Relaxed structures: amorphous Ta50Ba30Al20 oxide

A learned potential made each cell by melting and quenching, and DFT then relaxed it at 0 K.

A cell of the glass, with its volume free (Al7Ba10O63Ta17), relaxed in r2SCAN+rVV10:
97
Lattice="11.2567 0 0 0 11.2567 0 0 0 11.2567" pbc="T T T"
O 5.787 1.319 0.122
Ta 6.63 3.037 0.136
O 2.124 3.793 0.098
Ta 6.882 7.264 0.346
O 0.692 0.92 0.421
Al 4.106 0.867 0.428
O 4.03 10.376 0.371
O 8.208 2.183 0.568
O 6.865 5.233 0.688
Ba 2.763 7.638 0.733
O 0.335 9.284 0.935
O 4.113 5.2 1.004
O 8.427 7.645 1.188
O 10.518 2.982 1.308
Ta 0.225 4.673 1.277
Ba 7.664 10.975 1.43
O 3.61 2.032 1.688
O 5.635 7.167 1.814
Ta 3.036 3.839 1.855
O 6.187 3.342 2.011
O 1.763 5.565 2.031
Ta 0.177 1.44 2.207
O 10.24 5.597 2.208
Ta 5.652 5.227 2.291
O 10.245 11.24 2.316
O 1.35 3.189 2.615
Ta 0.59 9.702 2.789
O 2.028 8.594 2.929
O 1.491 0.154 3.02
O 5.281 0.012 3.237
Ba 8.666 3.477 3.281
O 4.137 4.401 3.388
O 7.28 9.414 3.596
O 6.74 5.408 3.814
Ba 8.629 7.256 3.852
O 10.799 1.958 4.064
O 10.83 8.729 4.053
Ba 3.321 1.516 4.378
Ba 1.341 6.304 4.439
Ta 5.774 10.015 4.421
O 4.611 8.42 4.455
O 10.048 5.104 4.895
O 8.62 1.795 5.461
O 5.564 2.14 5.613
O 2.331 4.131 5.557
O 10.811 10.807 5.55
O 1.718 8.764 5.727
Ba 5.13 4.72 5.823
Ta 10.561 1.377 5.899
Al 11.18 9.065 5.895
O 4.038 10.546 5.863
O 6.747 10.875 5.929
Ta 3.575 8.707 6.049
O 10.429 7.429 6.26
O 1.253 1.618 6.44
Ta 7.087 1.851 6.577
O 3.656 6.753 6.585
O 10.7 3.332 6.747
Ta 10.051 5.614 6.656
O 8.119 5.964 6.774
Ta 1.416 3.504 7.015
O 5.549 8.631 7.085
O 7.199 3.584 7.284
O 0.725 5.484 7.353
O 9.911 0.842 7.724
O 11.223 9.442 7.739
Ta 6.621 10.112 7.729
O 3.232 2.971 7.856
Ba 3.011 0.301 8.12
O 6.937 0.796 8.128
O 3.053 8.7 8.052
O 5.665 5.822 8.247
O 8.356 9.569 8.185
Al 9.892 10.487 8.398
Ta 7.622 5.206 8.547
Ta 4.161 6.887 8.478
O 9.568 5.175 8.627
Al 1.373 8.834 8.672
O 1.195 3.723 9.024
O 5.266 10.4 9.029
Al 1.048 5.564 9.201
O 2.988 5.595 9.224
O 1.031 7.328 9.415
Ba 10.014 2.572 9.836
Ta 3.21 3.381 9.776
O 7.601 3.776 9.806
O 7.558 6.685 9.828
O 1.597 10.113 9.818
O 4.644 7.838 10.097
O 10.106 10.56 10.134
O 4.972 3.651 10.248
O 3.245 1.57 10.268
Ba 9.935 7.714 10.344
Al 5.056 9.554 10.515
O 0.069 5.39 10.786
Al 0.398 10.615 10.964
O 6.631 9.14 11.151

A cell of the glass, with its volume free (Al7Ba11O64Ta17), relaxed in r2SCAN+rVV10:
99
Lattice="11.6673 0 0 0 11.6673 0 0 0 11.6673" pbc="T T T"
O 4.35 4.896 0.132
O 8.216 5.297 0.12
Ta 8.62 7.098 0.09
O 11.197 4.073 0.681
O 5.827 0.38 0.766
O 9.141 2.359 0.82
O 9.926 8.526 0.901
O 8.617 11.201 0.893
Ba 5.24 7.214 1.006
Ta 7.56 1.327 1.103
O 2.455 7.343 1.196
O 11.335 11.091 1.151
Al 0.992 3.397 1.256
O 6.664 2.957 1.418
Ta 9.659 10.1 1.917
Ba 4.316 2.773 2.017
O 7.94 7.057 1.963
O 2.023 4.528 2.176
O 0.838 1.982 2.278
Ba 8.921 4.424 2.471
Ta 2.025 6.347 2.621
O 2.448 11.264 2.749
Ta 0.743 0.167 2.767
O 7.607 0.798 2.991
O 0.254 6.846 2.981
O 5.848 8.482 3.17
O 8.412 9.449 3.208
O 10.775 10.628 3.447
Ba 5.214 10.931 3.472
O 3.463 6.6 3.799
Ta 7.661 7.764 3.769
O 6.328 6.128 3.967
Al 10.984 6.388 4.368
O 9.294 6.824 4.375
O 8.246 3.188 4.484
O 0.508 0.405 4.642
O 5.64 1.986 4.649
Ta 7.764 1.437 4.82
O 11.252 4.701 4.789
Ta 5.006 7.381 4.838
O 4.069 9.05 5.127
Al 10.727 11.175 5.318
O 9.386 0.649 5.377
O 6.843 8.062 5.523
O 6.637 11.611 5.707
O 0.134 7.045 5.785
O 10.201 9.525 5.864
Ba 7.006 4.71 6.145
O 4.001 0.063 6.162
Ba 1.853 1.575 6.294
Al 3.577 10.072 6.435
Ta 5.483 1.308 6.546
O 4.75 6.545 6.461
Ta 11.558 4.577 6.682
O 7.26 2.172 6.769
O 4.291 2.886 6.807
O 1.909 4.61 6.854
Ta 10.623 8.067 6.881
O 1.904 9.969 6.866
O 9.573 4.579 7.106
O 11.335 11.478 7.128
O 11.533 2.83 7.16
O 9.103 7.345 7.629
Al 3.292 3.928 7.741
Ba 2.388 7.111 7.809
O 4.369 9.364 7.854
O 11.39 5.93 8.123
Ba 9.516 1.611 8.157
Ba 6.707 8.056 8.259
O 11.64 8.723 8.273
Ta 0.799 10.593 8.363
O 5.516 0.984 8.53
O 7.582 5.566 8.706
O 1.896 0.498 8.781
Ta 9.457 5.538 8.817
O 4.073 4.998 8.911
O 2.508 3.056 9.12
O 2.146 9.459 9.515
Ta 4.037 9.645 9.689
O 9.579 3.932 9.848
O 5.941 10.324 9.959
O 11.413 10.664 9.991
Ta 2.648 1.44 10.33
O 9.904 6.835 10.294
Ta 5.716 0.498 10.396
Ba 6.556 3.976 10.428
O 1.86 5.959 10.36
O 4.34 8.016 10.391
Ta 3.029 4.603 10.516
O 3.759 11.425 10.535
O 10.877 1.655 10.558
O 7.388 1.396 10.653
O 4.454 2.093 10.801
O 7.198 7.828 10.938
Ba 0.484 8.098 11.085
Al 11.535 0.216 11.225
Al 10.217 3.085 11.285
O 1.546 0.632 11.562
O 2.16 3.113 11.582

A cell of the glass, with its volume free (Al7Ba10O63Ta17), relaxed in r2SCAN+rVV10:
97
Lattice="11.2182 0 0 0 11.2182 0 0 0 11.2182" pbc="T T T"
O 1.248 0.415 0.035
Ta 1.641 6.936 0.126
O 5.757 3.363 0.348
O 9.493 7.066 0.39
Al 8.206 1.719 0.989
O 8.289 3.491 0.952
O 9.805 0.975 1.098
Ta 0.29 1.79 1.086
O 0.325 5.59 1.114
O 6.084 5.799 1.299
O 0.853 7.996 1.539
Ba 7.167 8.002 1.476
O 4.879 1.147 1.639
Ba 2.991 10.301 1.667
Al 10.556 7.002 1.848
Ta 6.705 4.187 1.906
O 1.75 1.541 2.318
O 6.27 10.176 2.406
O 10.85 2.99 2.526
O 7.599 1.444 2.633
Al 0.254 4.612 2.57
O 9.639 8.099 2.935
O 4.239 8.305 2.89
O 5.523 3.229 3.007
Ba 9.057 10.545 3.162
Ta 5.83 0.784 3.27
O 1.76 4.212 3.339
O 10.609 5.917 3.361
O 7.622 4.962 3.507
O 4.284 10.915 3.921
O 0.133 0.599 4.016
Ta 1.476 2.416 4.071
Ba 2.815 6.468 4.137
Ta 5.386 9.203 4.076
O 6.632 7.661 4.212
O 3.307 2.448 4.484
Al 4.912 3.286 4.722
O 5.121 5.139 4.72
Ta 10.208 7.361 4.712
O 6.78 10.541 4.717
Ba 8.76 2.719 4.843
O 5.895 1.78 4.957
Ta 6.859 5.859 5.148
O 0.02 3.261 5.203
O 10.243 9.263 5.281
O 0.591 7.003 5.524
O 8.776 6.645 5.627
O 1.708 9.857 5.736
Ta 0.206 10.879 5.669
O 4.591 8.807 5.794
O 1.375 1.41 6.03
O 9.446 0.408 6.117
O 7.247 4.284 6.219
O 2.117 4.087 6.291
Ba 3.856 0.465 6.396
O 4.794 3.463 6.634
O 3.461 6.338 6.692
O 6.282 6.804 6.784
Ba 7.706 9.183 6.792
Al 4.714 7.503 6.941
Ta 0.738 3.044 7.043
Al 3.541 4.646 7.059
O 7.752 1.943 7.63
O 10.122 2.796 7.574
Ba 1.512 8.048 7.7
O 0.006 11.034 7.657
Ta 6.426 3.233 7.813
Ta 9.407 0.944 7.978
O 5.446 10.495 8.036
O 1.647 1.97 8.612
O 0.81 4.368 8.603
O 4.284 7.984 8.567
O 3.559 4.353 8.778
O 9.149 7.894 8.797
O 2.625 10.407 8.8
O 8.306 10.803 8.763
O 6.989 4.487 9
O 5.433 2.125 9.073
Ta 1.011 0.134 9.38
Ta 4.563 9.728 9.384
O 10.451 1.117 9.595
O 0.159 9.649 9.823
Ta 2.138 3.684 9.883
Ba 9.659 4.687 9.924
O 0.408 7.091 9.964
Ba 5.072 5.925 10.194
Ta 9.965 8.436 10.289
O 6.233 9.277 10.317
Al 7.523 10.527 10.323
O 4.318 11.114 10.695
O 3.259 2.443 10.792
Ta 5.028 1.723 10.96
O 2.541 5.241 11.001
O 3.071 8.055 10.974
O 7.125 0.884 11.061
O 0.552 3.181 11.083
O 8.791 9.652 11.208

A cell of the glass, with its volume free (Al7Ba10O63Ta17), relaxed in r2SCAN+rVV10:
97
Lattice="11.4564 0 0 0 11.4564 0 0 0 11.4564" pbc="T T T"
Ta 4.825 4.704 0.232
O 6.273 0.08 0.43
Ta 0.21 0.455 0.388
O 9.627 1.319 0.4
O 3.726 6.36 0.541
O 9.629 3.814 0.663
O 4.226 9.597 0.651
O 1.002 5.362 0.828
O 1.79 10.998 0.82
O 3.863 0.953 1.115
Ba 0.299 8.677 1.138
O 0.499 2.141 1.245
O 6.928 8.65 1.371
Al 6.224 10.237 1.641
Ta 10.413 5.596 1.704
Al 10.312 2.629 1.836
O 4.689 4.287 2.028
O 8.693 6.408 1.976
O 10.989 11.16 2.022
Ta 3.207 10.621 2.239
Ba 6.809 2.535 2.328
Al 8.172 8.031 2.421
O 9.476 9.193 2.513
O 2.381 9.04 2.669
O 7.461 11.063 2.684
O 11.228 6.818 2.795
Ba 2.371 3.02 2.934
O 10.777 4.051 2.853
O 4.965 10.178 2.933
O 9.325 1.681 2.981
Ba 4.067 7.027 3.025
Ta 9.304 11.144 3.02
O 2.528 0.244 3.635
O 7.753 4.437 3.983
O 7.644 7.799 4.097
O 5.496 1.212 4.19
O 2.441 5.302 4.224
Ta 7.557 6.023 4.846
O 9.28 10.771 4.796
O 0.208 1.304 4.881
O 5.614 6.06 4.946
Ba 10.715 8.365 4.897
Ba 9.848 3.069 5.226
Ba 6.653 10.351 5.208
Ta 1.641 0.374 5.395
O 3.027 1.93 5.575
O 5.084 3.72 5.571
O 1.165 10.067 5.616
O 9.329 5.998 5.728
Ta 4.944 1.857 5.774
Ta 1.801 5.387 5.948
O 1.061 7.041 6.24
O 0.574 4.082 6.339
O 6.789 1.783 6.661
Ta 5.181 5.271 6.749
O 7.148 5.885 6.849
O 4.591 0.257 6.953
O 3.247 4.955 7.133
O 4.78 7.069 7.175
O 1.821 0.513 7.448
Al 8.822 5.506 7.361
O 8.643 3.766 7.494
O 6.412 9.624 7.77
O 10.369 10.285 7.941
Al 5.097 8.502 8.023
O 5.841 4.014 8.149
O 3.573 9.382 8.053
Ba 0.945 8.701 8.151
Ta 7.232 2.698 8.314
Ta 3.333 11.376 8.385
Ba 1.58 3.053 8.616
O 9.53 6.363 8.673
O 9.03 1.459 8.858
Al 6.568 10.842 9.061
O 6.395 1.159 9.25
O 0.968 5.992 9.388
Ta 9.808 11.171 9.389
O 3.54 1.426 9.56
O 10.774 3.959 9.691
Al 10.711 5.718 9.779
O 5.098 8.066 9.757
O 2.328 10.429 9.816
O 8.118 10.379 9.756
O 4.911 10.749 9.804
O 11.273 1.258 10.005
O 7.895 3.353 10.085
Ta 9.601 2.69 10.448
O 3.189 4.431 10.44
Ta 3.664 9.132 10.419
Ba 7.735 7.464 10.566
O 2.179 7.915 10.659
O 10.804 10.341 10.813
Ta 4.914 1.08 11.029
Ta 2.119 5.927 10.952
O 5.43 2.857 11.276
O 10.335 6.474 11.327
O 6.374 5.544 11.38

A cell of the glass, with its volume free (Al6Ba11O65Ta18), relaxed in r2SCAN+rVV10:
100
Lattice="11.6313 0 0 0 11.6313 0 0 0 11.6313" pbc="T T T"
Ba 11.301 1.579 0.116
O 2.778 8.558 0.243
Ta 7.568 2.011 0.513
O 4.879 7.22 0.669
O 6.824 0.079 0.768
O 3.648 3.477 0.842
O 9.151 5.752 0.903
Ba 0.215 6.073 1.023
O 8.287 9.51 0.958
Ta 8.698 7.637 1.324
Al 4.126 8.632 1.415
O 4.624 10.279 1.521
O 6.044 2.191 1.666
O 8.846 1.948 1.908
Ta 5.282 0.341 2.054
Ba 6.03 4.966 2.131
O 10.229 7.974 2.304
O 3.574 1.19 2.42
O 7.292 7.279 2.424
O 11.079 0.476 2.453
Ta 3.032 3.148 2.635
O 2.472 5.194 2.608
O 1.134 7.783 2.71
Ba 1.566 10.467 2.682
O 3.704 8.258 3.054
O 1.429 2.684 3.497
O 10.927 5.768 3.495
Ta 10.002 1.365 3.645
Ta 2.557 6.771 3.68
O 5.876 11.564 3.715
O 4.331 3.517 3.788
O 10.011 3.251 3.913
Ta 11.189 7.798 4.138
Ba 6.323 8.761 4.326
O 6.806 4.408 4.511
O 0.284 9.451 4.604
O 8.673 0.385 4.661
O 9.444 8.469 4.657
O 4.039 6.28 4.785
Ta 10.508 4.758 5.018
O 1.287 6.863 5.049
O 11.337 1.262 5.069
Al 1.038 2.44 5.198
Ba 5.265 1.873 5.525
O 0.362 3.975 5.844
O 10.544 6.628 5.859
O 7.66 6.766 6.134
O 2.389 2.023 6.2
Ta 7.165 4.878 6.204
Al 9.095 7.76 6.228
O 2.865 10.004 6.218
O 9.116 4.418 6.303
Al 4.368 6.629 6.448
Ta 8.318 11.237 6.405
O 5.139 8.218 6.544
O 7.982 9.427 6.491
Ba 0.514 10.731 6.912
O 6.885 3.221 7.108
O 5.47 5.46 7.106
O 6.981 0.471 7.34
O 9.752 0.034 7.409
O 2.978 7.238 7.366
Ta 3.668 9.125 7.561
Ba 0.857 6.015 7.817
Al 2.724 1.941 7.909
O 9.478 7.88 7.984
O 5.043 10.379 8.016
O 4.486 1.59 8.108
Ba 8.935 2.421 8.304
O 1.781 0.67 8.626
Ba 6.872 8.015 8.552
O 2.567 3.426 8.894
O 0.183 8.662 8.887
Ta 5.548 0.274 9.112
O 2.53 9.739 9.125
Ba 5.615 3.901 9.241
O 7.846 5.223 9.19
O 4.548 7.799 9.425
Ta 10.112 8.078 9.741
O 6.767 10.441 9.912
O 10.535 6.144 9.974
O 9.438 9.896 10.038
Al 2.442 0.03 10.125
O 6.618 1.596 10.112
O 1.831 7.02 10.244
O 4.204 11.616 10.34
O 9.881 3.519 10.428
Ta 1.298 8.962 10.497
O 3.767 5.127 10.58
Ta 8.974 5.104 10.662
Ta 2.552 3.445 10.846
Ta 3.69 6.983 10.782
O 8.518 7.492 10.86
O 2.261 1.614 11.043
O 8.92 0.811 11.1
Ta 8.12 10.708 11.148
O 1.272 10.777 11.178
O 0.931 3.951 11.429
O 11.316 8.423 11.367
O 7.453 3.85 11.601

A cell of the glass, with its volume free (Al7Ba10O63Ta17), relaxed in r2SCAN+rVV10:
97
Lattice="11.478 0 0 0 11.478 0 0 0 11.478" pbc="T T T"
O 0.457 10.741 0.048
O 1.202 1.96 0.143
O 5.461 4.32 0.174
O 0.646 7.279 0.23
Ta 5.408 0.129 0.276
Ta 1.987 5.772 0.277
O 3.319 7.011 0.269
O 7.951 6.979 0.292
O 9.941 1.288 0.368
O 8.395 3.955 0.401
Ta 7.111 5.202 0.429
Al 4.085 3.235 0.45
O 6.027 9.612 0.826
Ta 0.122 0.8 1.02
O 7.276 0.31 1.07
O 11.446 4.82 1.058
Ba 2.272 9.288 1.181
O 8.921 9.707 1.651
Ba 10.012 7.376 1.866
O 3.687 2.736 2.1
O 2.329 5.294 2.132
O 4.9 0.33 2.179
Ta 7.245 10.131 2.195
O 6.858 5.317 2.398
Ba 8.462 2.087 2.506
O 11.301 2.172 2.628
O 0.751 11.367 2.814
Ta 11.416 4.389 2.884
Al 2.928 3.957 3.028
O 5.986 2.814 3.294
Al 4.617 1.59 3.357
O 6.832 8.629 3.437
O 9.693 4.172 3.506
O 0.174 6.02 3.649
O 1.458 8.899 3.595
O 1.488 3.471 3.876
O 7.339 11.203 3.85
Ta 5.963 4.612 3.958
Ta 0.964 1.485 4.06
O 2.929 1.243 4.232
O 4.095 4.516 4.158
O 10.286 8.471 4.213
O 9.957 11.157 4.194
Ta 0.101 9.888 4.336
O 5.671 6.443 4.693
Ba 2.422 6.647 4.7
Ta 6.957 7.739 5.082
O 5.115 1.38 5.265
O 8.52 6.685 5.301
O 0.859 11.444 5.336
O 8.085 1.677 5.449
O 11.309 2.191 5.448
Ta 8.514 11.273 5.407
O 6.724 4.021 5.602
O 8.337 9.308 5.763
Al 6.524 2.272 5.973
Ta 10.072 7.772 6.106
Ta 3.472 0.554 6.219
Ba 9.585 4.124 6.157
O 0.08 9.123 6.196
O 2.912 10.266 6.319
O 11.038 6.309 6.473
O 6.254 8.252 6.748
O 9.887 0.078 6.81
O 2.446 7.696 6.934
O 2.129 1.538 7.03
O 2.228 4.901 7.042
Ta 0.019 1.003 7.071
O 7.292 10.934 7.348
Al 7.584 9.159 7.536
O 6.499 2.183 7.726
Ta 1.7 9.338 7.719
O 4.516 0.44 7.778
O 9.056 7.988 7.761
O 0.715 11.002 8.137
O 10.936 2.314 8.208
Ta 2.096 6.251 8.21
Al 6.225 0.529 8.296
O 0.689 7.946 8.723
Ba 5.146 4.183 8.89
O 3.759 6.282 8.96
O 2.874 9.598 9.052
O 7.372 8.739 9.305
O 9.941 6.009 9.51
Ba 2.49 0.689 9.778
O 1.067 5.678 9.847
Ta 8.471 7.202 9.834
O 7.093 5.72 9.866
O 6.359 0.068 9.979
Al 11.316 7.154 10.082
Ba 4.905 8.4 10.085
Ba 10.641 3.574 10.432
O 9.905 8.265 10.559
Ba 8.972 10.736 10.579
O 4.608 1.801 11.105
O 2.862 4.166 11.089
O 3.902 10.633 11.259
